Crystal record: TiAs2O6F2 (P-3m1)

This crystal was derived from TiP2O6F2 (P-3m1; itself a constructed crystal) by replacing P by As.

Method
r2SCAN+D3(BJ): meta-GGA DFT (VASP), gave the structure
G0W0@r2SCAN: many-body GW (VASP), at the r2SCAN+D3(BJ) geometry
rev-vdW-DF2: plane-wave DFT (VASP), relaxed for itself

Computing times, on virtual CPUs of a shared Intel Xeon server
Method | k-points | One run
r2SCAN+D3(BJ) (VASP) | 6×6×5 | not given
r2SCAN+D3(BJ) (GPAW) | 6×6×5 | 9.3 min on 8 CPUs
rev-vdW-DF2 (VASP) | 6×6×5 | not given
r2SCAN+rVV10 (VASP) | 6×6×5 | not given
HSE06+D3 (VASP) | 3×3×3 | not given
G0W0@r2SCAN (VASP) | 3×3×3 | not given
evGW0@r2SCAN (VASP) | 3×3×2 | not given
One run is the wall time to compute the 11-atom cell from scratch, at fixed geometry with those k-points, plus any analysis of its bands, orbitals and charges, which differs between methods. Semilocal runs correct the energies, forces and stresses of HSE06+D3 (VASP) for a coarse k-mesh, and a single run's time leaves them out.

A machine-learned potential finds that this structure, once disturbed, distorts and gains at least 18 meV per atom. The G0W0@r2SCAN gap is rough, as its basis and k-mesh aren't fully converged.

Properties
Method | Band gap (eV) | Formation energy (eV/atom) | Volume per atom (Å³)
r2SCAN+D3(BJ) | 2.91 | −2.059 | 13.69
G0W0@r2SCAN | 4.81 | n/a | n/a
rev-vdW-DF2 | 2.32 | n/a | 14.15

In r2SCAN+D3(BJ) the gap is direct; the valence edge is mainly O p; the conduction edge is mainly Ti d. The self-consistent evGW0@r2SCAN in the program VASP gives a band gap of 5.39 eV. The Bethe-Salpeter method G0W0+BSE in the program VASP has no result, as it failed a test of convergence.

Stability
At 0 K, the machine-learned potential SevenNet-0+D3(BJ) finds it unstable, with imaginary vibration at the zone centre (down to 104i cm⁻¹).

Structure
Trigonal, P-3m1 (No. 164), with a = 5.492 Å, c = 5.766 Å
O 6i (0.1636, 0.3272, 0.198)
F 2d (2/3, 1/3, 0.439)
As 2d (1/3, 2/3, 0.264)
Ti 1a (0, 0, 0)

Ti has 6 O at 1.93 Å; As has 1 F at 1.71 and 3 O at 1.66 Å.